Relaxed surfaces of Ba6Bi4O (P4/mnc)

Miller indices refer to the conventional cell with roughly a = 9.3 Å, c = 10.2 Å. A slab's termination, or an adsorbate's site, needn't be the most stable one. Unless it was free, the lattice is the bulk crystal's, which may come from another functional.

A (310) slab with O added as an adsorbate (72 Ba, 48 Bi and 13 O atoms), relaxed in RPBE with the first 80 atoms held:
133
Lattice="20.5264 0 0 0 30.014 0 0 0 23.4342" pbc="T T F"
Ba 5.132 6.014 6.808
Ba 15.395 6.014 6.808
Bi 2.494 20.91 6.909
Bi 7.769 20.91 6.909
Bi 12.758 20.91 6.909
Bi 18.032 20.91 6.909
Ba 0 6.103 7.335
Ba 10.263 6.103 7.335
Ba 5.132 10.964 7.302
Ba 15.395 10.964 7.302
O 0 14.161 7.275
O 10.263 14.161 7.275
Ba 2.889 0.024 7.435
Ba 7.375 0.024 7.435
Ba 13.152 0.024 7.435
Ba 17.638 0.024 7.435
Ba 0 11.455 7.365
Ba 10.263 11.455 7.365
Ba 0 23.497 7.405
Ba 10.263 23.497 7.405
Ba 2.274 14.839 7.472
Ba 7.989 14.839 7.472
Ba 12.537 14.839 7.472
Ba 18.252 14.839 7.472
Bi 2.609 3.649 7.672
Bi 7.654 3.649 7.672
Bi 12.872 3.649 7.672
Bi 17.918 3.649 7.672
Ba 0 18.748 7.733
Ba 10.263 18.748 7.733
Bi 2.589 8.665 7.846
Bi 7.674 8.665 7.846
Bi 12.853 8.665 7.846
Bi 17.937 8.665 7.846
Bi 2.469 26.13 7.782
Bi 7.794 26.13 7.782
Bi 12.732 26.13 7.782
Bi 18.057 26.13 7.782
Ba 5.132 23.42 7.856
Ba 15.395 23.42 7.856
O 5.132 29.894 8.11
O 15.395 29.894 8.11
Ba 5.132 19.071 8.295
Ba 15.395 19.071 8.295
Ba 5.132 27.582 9.654
Ba 15.395 27.582 9.654
Bi 2.564 12.14 9.78
Bi 7.699 12.14 9.78
Bi 12.828 12.14 9.78
Bi 17.962 12.14 9.78
Ba 5.132 2.194 9.9
Ba 15.395 2.194 9.9
Ba 0 2.747 10.183
Ba 10.263 2.747 10.183
Ba 0 27.307 10.211
Ba 10.263 27.307 10.211
Bi 2.568 17.329 10.34
Bi 7.695 17.329 10.34
Bi 12.832 17.329 10.34
Bi 17.958 17.329 10.34
O 0 6.017 10.467
Ba 2.415 6.017 10.467
Ba 7.849 6.017 10.467
O 10.263 6.017 10.467
Ba 12.678 6.017 10.467
Ba 18.112 6.017 10.467
Ba 2.717 21.024 10.467
O 5.132 21.024 10.467
Ba 7.546 21.024 10.467
Ba 12.981 21.024 10.467
O 15.395 21.024 10.467
Ba 17.809 21.024 10.467
Bi 2.568 24.718 10.595
Bi 7.695 24.718 10.595
Bi 12.832 24.718 10.595
Bi 17.958 24.718 10.595
Ba 0 14.741 10.723
Ba 10.263 14.741 10.723
Ba 0 9.286 10.751
Ba 10.263 9.286 10.751
Ba 5.132 9.805 11.127
Ba 15.395 9.758 11.088
Bi 12.739 0.121 11.213
Bi 18.051 0.121 11.213
Ba 5.132 14.337 11.171
Ba 15.395 14.328 11.177
Bi 2.579 29.821 11.296
Bi 7.685 29.821 11.296
Ba 15.395 22.91 12.612
Ba 5.132 22.967 12.638
O 15.395 12.022 12.814
O 5.132 12.077 12.816
Bi 12.843 2.946 12.884
Bi 17.947 2.946 12.884
Bi 2.615 3.354 13.089
Bi 7.648 3.354 13.089
Bi 2.511 15.881 13.125
Bi 7.752 15.881 13.125
Bi 12.765 15.859 13.126
Bi 18.024 15.859 13.126
Ba 5.132 18.604 13.062
Ba 15.395 18.556 13.075
Ba 10.316 23.289 13.194
Ba 20.473 23.289 13.194
Bi 12.894 8.232 13.321
Bi 17.896 8.232 13.321
Bi 2.568 8.374 13.289
Bi 7.696 8.374 13.289
Ba 13.148 11.945 13.486
Ba 17.641 11.945 13.486
Ba 2.883 12.012 13.508
Ba 7.38 12.012 13.508
Ba 0 18.509 13.491
Ba 10.263 18.509 13.491
Ba 13.016 27.231 13.516
Ba 17.774 27.231 13.516
Ba 0.069 5.88 13.555
Ba 10.194 5.88 13.555
Ba 2.063 27.087 13.575
Ba 8.2 27.087 13.575
Ba 0.041 0.417 13.69
Ba 10.223 0.417 13.69
Ba 15.395 0.464 13.735
Ba 5.132 1.03 13.669
O 10.413 27.863 13.764
O 20.376 27.863 13.764
O 15.395 28.04 13.921
Bi 2.471 21.142 14.02
Bi 7.792 21.142 14.02
Bi 12.764 21.09 14.031
Bi 18.026 21.09 14.031
Ba 5.132 6.008 14.137
Ba 15.395 5.953 14.1

A (310) slab with O added as an adsorbate (72 Ba, 48 Bi and 13 O atoms), relaxed in RPBE with the first 80 atoms held:
133
Lattice="20.5264 0 0 0 30.014 0 0 0 23.4342" pbc="T T F"
Ba 5.132 6.014 6.808
Ba 15.395 6.014 6.808
Bi 2.494 20.91 6.909
Bi 7.769 20.91 6.909
Bi 12.758 20.91 6.909
Bi 18.032 20.91 6.909
Ba 0 6.103 7.335
Ba 10.263 6.103 7.335
Ba 5.132 10.964 7.302
Ba 15.395 10.964 7.302
O 0 14.161 7.275
O 10.263 14.161 7.275
Ba 2.889 0.024 7.435
Ba 7.375 0.024 7.435
Ba 13.152 0.024 7.435
Ba 17.638 0.024 7.435
Ba 0 11.455 7.365
Ba 10.263 11.455 7.365
Ba 0 23.497 7.405
Ba 10.263 23.497 7.405
Ba 2.274 14.839 7.472
Ba 7.989 14.839 7.472
Ba 12.537 14.839 7.472
Ba 18.252 14.839 7.472
Bi 2.609 3.649 7.672
Bi 7.654 3.649 7.672
Bi 12.872 3.649 7.672
Bi 17.918 3.649 7.672
Ba 0 18.748 7.733
Ba 10.263 18.748 7.733
Bi 2.589 8.665 7.846
Bi 7.674 8.665 7.846
Bi 12.853 8.665 7.846
Bi 17.937 8.665 7.846
Bi 2.469 26.13 7.782
Bi 7.794 26.13 7.782
Bi 12.732 26.13 7.782
Bi 18.057 26.13 7.782
Ba 5.132 23.42 7.856
Ba 15.395 23.42 7.856
O 5.132 29.894 8.11
O 15.395 29.894 8.11
Ba 5.132 19.071 8.295
Ba 15.395 19.071 8.295
Ba 5.132 27.582 9.654
Ba 15.395 27.582 9.654
Bi 2.564 12.14 9.78
Bi 7.699 12.14 9.78
Bi 12.828 12.14 9.78
Bi 17.962 12.14 9.78
Ba 5.132 2.194 9.9
Ba 15.395 2.194 9.9
Ba 0 2.747 10.183
Ba 10.263 2.747 10.183
Ba 0 27.307 10.211
Ba 10.263 27.307 10.211
Bi 2.568 17.329 10.34
Bi 7.695 17.329 10.34
Bi 12.832 17.329 10.34
Bi 17.958 17.329 10.34
O 0 6.017 10.467
Ba 2.415 6.017 10.467
Ba 7.849 6.017 10.467
O 10.263 6.017 10.467
Ba 12.678 6.017 10.467
Ba 18.112 6.017 10.467
Ba 2.717 21.024 10.467
O 5.132 21.024 10.467
Ba 7.546 21.024 10.467
Ba 12.981 21.024 10.467
O 15.395 21.024 10.467
Ba 17.809 21.024 10.467
Bi 2.568 24.718 10.595
Bi 7.695 24.718 10.595
Bi 12.832 24.718 10.595
Bi 17.958 24.718 10.595
Ba 0 14.741 10.723
Ba 10.263 14.741 10.723
Ba 0 9.286 10.751
Ba 10.263 9.286 10.751
Ba 5.186 9.809 11.123
Ba 15.443 9.807 11.121
Ba 5.13 14.313 11.169
Ba 15.371 14.319 11.159
Bi 17.944 29.749 11.201
Bi 7.687 29.756 11.195
Bi 2.511 0.062 11.326
Bi 12.787 0.036 11.352
Ba 15.423 22.938 12.645
O 2.528 22.335 12.711
Ba 5.014 22.908 12.715
O 5.134 12.076 12.812
O 15.384 12.07 12.809
Bi 2.56 2.876 12.861
Bi 12.822 2.875 12.864
Ba 5.245 18.475 12.975
Ba 15.401 18.575 13.049
Bi 2.516 15.843 13.117
Bi 7.799 15.837 13.11
Bi 17.979 15.833 13.109
Bi 12.776 15.858 13.122
Ba 10.261 23.243 13.2
Bi 7.653 3.591 13.301
Bi 17.914 3.591 13.297
Bi 2.715 8.256 13.29
Bi 12.979 8.252 13.289
Bi 7.857 8.538 13.304
Bi 18.113 8.534 13.3
Ba 20.457 18.398 13.364
Ba 0.335 23.129 13.403
Ba 2.893 11.943 13.497
Ba 13.145 11.941 13.492
Ba 7.391 12.074 13.528
Ba 17.639 12.072 13.525
Ba 10.29 18.494 13.492
Ba 7.975 27.088 13.492
Ba 18.277 27.06 13.487
Ba 10.266 5.955 13.597
Ba 20.524 5.959 13.596
Ba 12.482 27.21 13.607
Ba 2.25 27.291 13.585
Ba 10.064 0.54 13.671
Ba 20.315 0.556 13.668
Ba 5.422 1.061 13.707
Ba 15.683 1.051 13.704
O 10.233 27.868 13.8
O 20.511 27.891 13.79
Bi 7.793 21.052 14.017
Bi 12.78 21.107 14.031
Bi 18.121 21.083 13.989
Ba 5.473 6.298 14.338
Ba 15.73 6.293 14.344
Bi 2.68 20.749 14.358

A (310) slab with O added as an adsorbate (72 Ba, 48 Bi and 13 O atoms), relaxed in RPBE with the first 80 atoms held:
133
Lattice="20.5264 0 0 0 30.014 0 0 0 23.4342" pbc="T T F"
Ba 5.132 6.014 6.808
Ba 15.395 6.014 6.808
Bi 2.494 20.91 6.909
Bi 7.769 20.91 6.909
Bi 12.758 20.91 6.909
Bi 18.032 20.91 6.909
Ba 0 6.103 7.335
Ba 10.263 6.103 7.335
Ba 5.132 10.964 7.302
Ba 15.395 10.964 7.302
O 0 14.161 7.275
O 10.263 14.161 7.275
Ba 2.889 0.024 7.435
Ba 7.375 0.024 7.435
Ba 13.152 0.024 7.435
Ba 17.638 0.024 7.435
Ba 0 11.455 7.365
Ba 10.263 11.455 7.365
Ba 0 23.497 7.405
Ba 10.263 23.497 7.405
Ba 2.274 14.839 7.472
Ba 7.989 14.839 7.472
Ba 12.537 14.839 7.472
Ba 18.252 14.839 7.472
Bi 2.609 3.649 7.672
Bi 7.654 3.649 7.672
Bi 12.872 3.649 7.672
Bi 17.918 3.649 7.672
Ba 0 18.748 7.733
Ba 10.263 18.748 7.733
Bi 2.589 8.665 7.846
Bi 7.674 8.665 7.846
Bi 12.853 8.665 7.846
Bi 17.937 8.665 7.846
Bi 2.469 26.13 7.782
Bi 7.794 26.13 7.782
Bi 12.732 26.13 7.782
Bi 18.057 26.13 7.782
Ba 5.132 23.42 7.856
Ba 15.395 23.42 7.856
O 5.132 29.894 8.11
O 15.395 29.894 8.11
Ba 5.132 19.071 8.295
Ba 15.395 19.071 8.295
Ba 5.132 27.582 9.654
Ba 15.395 27.582 9.654
Bi 2.564 12.14 9.78
Bi 7.699 12.14 9.78
Bi 12.828 12.14 9.78
Bi 17.962 12.14 9.78
Ba 5.132 2.194 9.9
Ba 15.395 2.194 9.9
Ba 0 2.747 10.183
Ba 10.263 2.747 10.183
Ba 0 27.307 10.211
Ba 10.263 27.307 10.211
Bi 2.568 17.329 10.34
Bi 7.695 17.329 10.34
Bi 12.832 17.329 10.34
Bi 17.958 17.329 10.34
O 0 6.017 10.467
Ba 2.415 6.017 10.467
Ba 7.849 6.017 10.467
O 10.263 6.017 10.467
Ba 12.678 6.017 10.467
Ba 18.112 6.017 10.467
Ba 2.717 21.024 10.467
O 5.132 21.024 10.467
Ba 7.546 21.024 10.467
Ba 12.981 21.024 10.467
O 15.395 21.024 10.467
Ba 17.809 21.024 10.467
Bi 2.568 24.718 10.595
Bi 7.695 24.718 10.595
Bi 12.832 24.718 10.595
Bi 17.958 24.718 10.595
Ba 0 14.741 10.723
Ba 10.263 14.741 10.723
Ba 0 9.286 10.751
Ba 10.263 9.286 10.751
Ba 5.13 9.805 11.116
Ba 15.398 9.799 11.111
Ba 5.127 14.332 11.184
Ba 15.399 14.312 11.176
Bi 2.574 29.884 11.277
Bi 7.699 29.896 11.262
Bi 12.827 29.898 11.261
Bi 17.959 29.892 11.27
O 19.491 20.927 12.477
Ba 15.352 22.966 12.536
Ba 5.173 22.968 12.642
O 5.129 12.089 12.817
O 15.399 12.084 12.817
Ba 15.337 18.517 12.974
Bi 2.587 3.334 13.07
Bi 12.854 3.348 13.078
Bi 17.941 3.333 13.07
Bi 7.673 3.351 13.082
Bi 12.758 15.846 13.117
Bi 2.48 15.901 13.115
Bi 7.764 15.87 13.122
Bi 18.043 15.884 13.112
Ba 5.14 18.59 13.085
Ba 20.515 23.035 13.071
Ba 10.307 23.255 13.22
Bi 2.594 8.363 13.289
Bi 7.668 8.366 13.287
Bi 12.86 8.363 13.286
Bi 17.932 8.361 13.288
Ba 20.477 18.735 13.332
Ba 2.88 12.006 13.508
Ba 7.377 12.001 13.512
Ba 13.149 11.99 13.511
Ba 17.649 11.994 13.509
Ba 10.287 18.5 13.502
Ba 2.248 27.121 13.513
Ba 18.27 27.138 13.505
Ba 8.01 27.171 13.511
Ba 12.527 27.176 13.516
Ba 0.003 0.537 13.64
Ba 10.264 0.566 13.641
Ba 0.001 5.908 13.598
Ba 10.263 5.915 13.603
Ba 5.136 1.048 13.683
Ba 15.393 1.047 13.684
O 20.523 27.846 13.742
O 10.266 27.879 13.75
Bi 7.821 21.094 14.014
Ba 5.134 6.007 14.135
Ba 15.393 6.004 14.134
Bi 2.678 21.127 14.128
Bi 12.827 21.1 14.056
Bi 17.915 21.066 14.18

A (310) slab (72 Ba, 48 Bi and 12 O atoms), relaxed in RPBE with the first 80 atoms held:
132
Lattice="20.5264 0 0 0 30.014 0 0 0 23.4342" pbc="T T F"
Ba 5.132 6.014 6.808
Ba 15.395 6.014 6.808
Bi 2.494 20.91 6.909
Bi 7.769 20.91 6.909
Bi 12.758 20.91 6.909
Bi 18.032 20.91 6.909
Ba 0 6.103 7.335
Ba 10.263 6.103 7.335
Ba 5.132 10.964 7.302
Ba 15.395 10.964 7.302
O 0 14.161 7.275
O 10.263 14.161 7.275
Ba 2.889 0.024 7.435
Ba 7.375 0.024 7.435
Ba 13.152 0.024 7.435
Ba 17.638 0.024 7.435
Ba 0 11.455 7.365
Ba 10.263 11.455 7.365
Ba 0 23.497 7.405
Ba 10.263 23.497 7.405
Ba 2.274 14.839 7.472
Ba 7.989 14.839 7.472
Ba 12.537 14.839 7.472
Ba 18.252 14.839 7.472
Bi 2.609 3.649 7.672
Bi 7.654 3.649 7.672
Bi 12.872 3.649 7.672
Bi 17.918 3.649 7.672
Ba 0 18.748 7.733
Ba 10.263 18.748 7.733
Bi 2.589 8.665 7.846
Bi 7.674 8.665 7.846
Bi 12.853 8.665 7.846
Bi 17.937 8.665 7.846
Bi 2.469 26.13 7.782
Bi 7.794 26.13 7.782
Bi 12.732 26.13 7.782
Bi 18.057 26.13 7.782
Ba 5.132 23.42 7.856
Ba 15.395 23.42 7.856
O 5.132 29.894 8.11
O 15.395 29.894 8.11
Ba 5.132 19.071 8.295
Ba 15.395 19.071 8.295
Ba 5.132 27.582 9.654
Ba 15.395 27.582 9.654
Bi 2.564 12.14 9.78
Bi 7.699 12.14 9.78
Bi 12.828 12.14 9.78
Bi 17.962 12.14 9.78
Ba 5.132 2.194 9.9
Ba 15.395 2.194 9.9
Ba 0 2.747 10.183
Ba 10.263 2.747 10.183
Ba 0 27.307 10.211
Ba 10.263 27.307 10.211
Bi 2.568 17.329 10.34
Bi 7.695 17.329 10.34
Bi 12.832 17.329 10.34
Bi 17.958 17.329 10.34
O 0 6.017 10.467
Ba 2.415 6.017 10.467
Ba 7.849 6.017 10.467
O 10.263 6.017 10.467
Ba 12.678 6.017 10.467
Ba 18.112 6.017 10.467
Ba 2.717 21.024 10.467
O 5.132 21.024 10.467
Ba 7.546 21.024 10.467
Ba 12.981 21.024 10.467
O 15.395 21.024 10.467
Ba 17.809 21.024 10.467
Bi 2.568 24.718 10.595
Bi 7.695 24.718 10.595
Bi 12.832 24.718 10.595
Bi 17.958 24.718 10.595
Ba 0 14.741 10.723
Ba 10.263 14.741 10.723
Ba 0 9.286 10.751
Ba 10.263 9.286 10.751
Ba 5.132 9.803 11.112
Ba 15.395 9.8 11.111
Ba 5.132 14.325 11.175
Ba 15.395 14.325 11.176
Bi 2.566 29.896 11.26
Bi 7.697 29.896 11.26
Bi 12.827 29.903 11.268
Bi 17.963 29.903 11.268
Ba 5.132 22.944 12.644
Ba 15.395 22.948 12.646
O 5.132 12.082 12.813
O 15.395 12.077 12.814
Bi 12.85 3.345 13.08
Bi 17.94 3.345 13.08
Bi 2.591 3.353 13.08
Bi 7.672 3.353 13.08
Bi 2.505 15.867 13.12
Bi 7.759 15.867 13.12
Bi 12.769 15.867 13.121
Bi 18.021 15.867 13.121
Ba 5.132 18.575 13.061
Ba 15.395 18.578 13.06
Ba 0.002 23.26 13.2
Ba 10.261 23.26 13.2
Bi 2.594 8.367 13.287
Bi 7.669 8.367 13.287
Bi 12.858 8.361 13.287
Bi 17.932 8.361 13.287
Ba 2.884 11.998 13.51
Ba 7.379 11.998 13.51
Ba 13.148 11.994 13.51
Ba 17.642 11.994 13.51
Ba 0 18.5 13.497
Ba 10.264 18.5 13.497
Ba 2.262 27.17 13.511
Ba 8.001 27.17 13.511
Ba 12.52 27.17 13.514
Ba 18.269 27.17 13.514
Ba 0.004 0.566 13.644
Ba 10.259 0.566 13.644
Ba 0.001 5.914 13.604
Ba 10.262 5.914 13.604
Ba 5.132 1.058 13.675
Ba 15.395 1.054 13.686
O 0.002 27.88 13.749
O 10.261 27.88 13.749
Bi 2.492 21.094 14.025
Bi 7.771 21.094 14.025
Bi 12.754 21.098 14.025
Bi 18.035 21.098 14.025
Ba 5.132 6.016 14.14
Ba 15.395 6.011 14.139

A (310) slab with CO added as an adsorbate (72 Ba, 48 Bi, 1 C and 13 O atoms), relaxed in RPBE with the first 80 atoms held:
134
Lattice="20.5264 0 0 0 30.014 0 0 0 23.4342" pbc="T T F"
Ba 5.132 6.014 6.808
Ba 15.395 6.014 6.808
Bi 2.494 20.91 6.909
Bi 7.769 20.91 6.909
Bi 12.758 20.91 6.909
Bi 18.032 20.91 6.909
Ba 0 6.103 7.335
Ba 10.263 6.103 7.335
Ba 5.132 10.964 7.302
Ba 15.395 10.964 7.302
O 0 14.161 7.275
O 10.263 14.161 7.275
Ba 2.889 0.024 7.435
Ba 7.375 0.024 7.435
Ba 13.152 0.024 7.435
Ba 17.638 0.024 7.435
Ba 0 11.455 7.365
Ba 10.263 11.455 7.365
Ba 0 23.497 7.405
Ba 10.263 23.497 7.405
Ba 2.274 14.839 7.472
Ba 7.989 14.839 7.472
Ba 12.537 14.839 7.472
Ba 18.252 14.839 7.472
Bi 2.609 3.649 7.672
Bi 7.654 3.649 7.672
Bi 12.872 3.649 7.672
Bi 17.918 3.649 7.672
Ba 0 18.748 7.733
Ba 10.263 18.748 7.733
Bi 2.589 8.665 7.846
Bi 7.674 8.665 7.846
Bi 12.853 8.665 7.846
Bi 17.937 8.665 7.846
Bi 2.469 26.13 7.782
Bi 7.794 26.13 7.782
Bi 12.732 26.13 7.782
Bi 18.057 26.13 7.782
Ba 5.132 23.42 7.856
Ba 15.395 23.42 7.856
O 5.132 29.894 8.11
O 15.395 29.894 8.11
Ba 5.132 19.071 8.295
Ba 15.395 19.071 8.295
Ba 5.132 27.582 9.654
Ba 15.395 27.582 9.654
Bi 2.564 12.14 9.78
Bi 7.699 12.14 9.78
Bi 12.828 12.14 9.78
Bi 17.962 12.14 9.78
Ba 5.132 2.194 9.9
Ba 15.395 2.194 9.9
Ba 0 2.747 10.183
Ba 10.263 2.747 10.183
Ba 0 27.307 10.211
Ba 10.263 27.307 10.211
Bi 2.568 17.329 10.34
Bi 7.695 17.329 10.34
Bi 12.832 17.329 10.34
Bi 17.958 17.329 10.34
O 0 6.017 10.467
Ba 2.415 6.017 10.467
Ba 7.849 6.017 10.467
O 10.263 6.017 10.467
Ba 12.678 6.017 10.467
Ba 18.112 6.017 10.467
Ba 2.717 21.024 10.467
O 5.132 21.024 10.467
Ba 7.546 21.024 10.467
Ba 12.981 21.024 10.467
O 15.395 21.024 10.467
Ba 17.809 21.024 10.467
Bi 2.568 24.718 10.595
Bi 7.695 24.718 10.595
Bi 12.832 24.718 10.595
Bi 17.958 24.718 10.595
Ba 0 14.741 10.723
Ba 10.263 14.741 10.723
Ba 0 9.286 10.751
Ba 10.263 9.286 10.751
Ba 5.143 9.814 11.117
Ba 15.38 9.808 11.117
Ba 5.109 14.343 11.172
Ba 15.402 14.332 11.164
Bi 7.716 29.798 11.21
Bi 12.818 29.805 11.196
Bi 17.983 0.009 11.348
Bi 2.587 29.972 11.402
Ba 15.376 22.934 12.648
Ba 5.183 23.035 12.708
O 5.104 12.102 12.815
O 15.414 12.082 12.809
Bi 2.561 2.841 12.88
Bi 17.965 2.852 12.892
Ba 5.206 18.586 13.02
Bi 7.752 15.877 13.119
Bi 12.767 15.864 13.115
Bi 18.015 15.853 13.127
Ba 15.383 18.568 13.072
Ba 20.511 23.266 13.138
Bi 12.861 3.58 13.245
Bi 2.509 15.934 13.153
Ba 10.274 23.25 13.191
Bi 7.65 3.603 13.258
Bi 2.605 8.245 13.314
Bi 17.922 8.239 13.315
Bi 7.746 8.534 13.271
Bi 12.784 8.52 13.27
Ba 0.002 5.865 13.486
Ba 2.87 11.992 13.49
Ba 17.649 11.978 13.488
Ba 7.371 12.072 13.514
Ba 13.151 12.06 13.516
Ba 10.269 18.497 13.501
Ba 20.442 18.503 13.454
Ba 8.051 27.157 13.506
Ba 12.521 27.157 13.5
Ba 10.274 0.595 13.566
Ba 18.185 27.067 13.567
Ba 5.465 1.063 13.706
Ba 15.07 1.055 13.719
Ba 10.263 6 13.69
Ba 2.207 26.842 13.676
Ba 0.009 0.319 13.791
O 20.453 27.686 13.794
O 10.278 27.918 13.755
Bi 7.785 21.089 14.026
Bi 12.752 21.078 14.027
Bi 17.995 21.081 14.042
Bi 2.498 21.186 14.079
Ba 15.117 6.237 14.292
Ba 5.417 6.261 14.306
C 2.455 23.82 14.342
O 3.517 24.376 14.624

A (310) slab with CO added as an adsorbate (72 Ba, 48 Bi, 1 C and 13 O atoms), relaxed in RPBE with the first 80 atoms held:
134
Lattice="20.5264 0 0 0 30.014 0 0 0 23.4342" pbc="T T F"
Ba 5.132 6.014 6.808
Ba 15.395 6.014 6.808
Bi 2.494 20.91 6.909
Bi 7.769 20.91 6.909
Bi 12.758 20.91 6.909
Bi 18.032 20.91 6.909
Ba 0 6.103 7.335
Ba 10.263 6.103 7.335
Ba 5.132 10.964 7.302
Ba 15.395 10.964 7.302
O 0 14.161 7.275
O 10.263 14.161 7.275
Ba 2.889 0.024 7.435
Ba 7.375 0.024 7.435
Ba 13.152 0.024 7.435
Ba 17.638 0.024 7.435
Ba 0 11.455 7.365
Ba 10.263 11.455 7.365
Ba 0 23.497 7.405
Ba 10.263 23.497 7.405
Ba 2.274 14.839 7.472
Ba 7.989 14.839 7.472
Ba 12.537 14.839 7.472
Ba 18.252 14.839 7.472
Bi 2.609 3.649 7.672
Bi 7.654 3.649 7.672
Bi 12.872 3.649 7.672
Bi 17.918 3.649 7.672
Ba 0 18.748 7.733
Ba 10.263 18.748 7.733
Bi 2.589 8.665 7.846
Bi 7.674 8.665 7.846
Bi 12.853 8.665 7.846
Bi 17.937 8.665 7.846
Bi 2.469 26.13 7.782
Bi 7.794 26.13 7.782
Bi 12.732 26.13 7.782
Bi 18.057 26.13 7.782
Ba 5.132 23.42 7.856
Ba 15.395 23.42 7.856
O 5.132 29.894 8.11
O 15.395 29.894 8.11
Ba 5.132 19.071 8.295
Ba 15.395 19.071 8.295
Ba 5.132 27.582 9.654
Ba 15.395 27.582 9.654
Bi 2.564 12.14 9.78
Bi 7.699 12.14 9.78
Bi 12.828 12.14 9.78
Bi 17.962 12.14 9.78
Ba 5.132 2.194 9.9
Ba 15.395 2.194 9.9
Ba 0 2.747 10.183
Ba 10.263 2.747 10.183
Ba 0 27.307 10.211
Ba 10.263 27.307 10.211
Bi 2.568 17.329 10.34
Bi 7.695 17.329 10.34
Bi 12.832 17.329 10.34
Bi 17.958 17.329 10.34
O 0 6.017 10.467
Ba 2.415 6.017 10.467
Ba 7.849 6.017 10.467
O 10.263 6.017 10.467
Ba 12.678 6.017 10.467
Ba 18.112 6.017 10.467
Ba 2.717 21.024 10.467
O 5.132 21.024 10.467
Ba 7.546 21.024 10.467
Ba 12.981 21.024 10.467
O 15.395 21.024 10.467
Ba 17.809 21.024 10.467
Bi 2.568 24.718 10.595
Bi 7.695 24.718 10.595
Bi 12.832 24.718 10.595
Bi 17.958 24.718 10.595
Ba 0 14.741 10.723
Ba 10.263 14.741 10.723
Ba 0 9.286 10.751
Ba 10.263 9.286 10.751
Ba 5.188 9.819 11.122
Ba 15.449 9.803 11.118
Ba 5.113 14.341 11.173
Ba 15.38 14.329 11.168
Bi 7.69 29.752 11.199
Bi 17.949 29.766 11.185
Bi 12.788 0.026 11.349
Bi 2.554 0.017 11.359
Ba 15.396 22.935 12.646
O 5.126 12.097 12.814
O 15.39 12.078 12.812
Ba 5.127 23.023 12.76
Bi 2.564 2.858 12.851
Bi 12.83 2.868 12.853
Ba 5.189 18.604 13.004
Bi 2.515 15.914 13.141
Bi 7.754 15.885 13.118
Bi 12.759 15.855 13.122
Bi 18.009 15.863 13.12
Ba 15.385 18.567 13.067
Ba 10.271 23.256 13.196
Ba 20.481 23.27 13.201
Bi 7.65 3.604 13.312
Bi 17.934 3.58 13.29
Bi 12.997 8.24 13.29
Bi 2.721 8.26 13.292
Bi 18.122 8.537 13.303
Bi 7.859 8.554 13.307
Ba 13.151 11.936 13.488
Ba 2.885 11.958 13.49
Ba 7.384 12.096 13.522
Ba 17.647 12.077 13.52
Ba 10.273 18.5 13.499
Ba 20.466 18.481 13.479
Ba 7.991 27.094 13.495
Ba 18.212 27.083 13.47
Ba 20.362 0.46 13.645
Ba 0.004 5.956 13.592
Ba 10.265 5.965 13.604
Ba 12.487 27.227 13.621
Ba 10.063 0.563 13.67
Ba 5.424 1.068 13.707
Ba 15.696 1.056 13.706
Ba 2.213 27.034 13.657
O 20.477 27.804 13.721
O 10.239 27.867 13.806
Bi 7.793 21.087 14.031
Bi 12.758 21.095 14.026
Bi 18.016 21.058 14.029
Bi 2.517 21.137 14.082
Ba 5.485 6.307 14.35
Ba 15.753 6.294 14.352
C 2.905 23.775 14.367
O 1.94 24.433 14.767
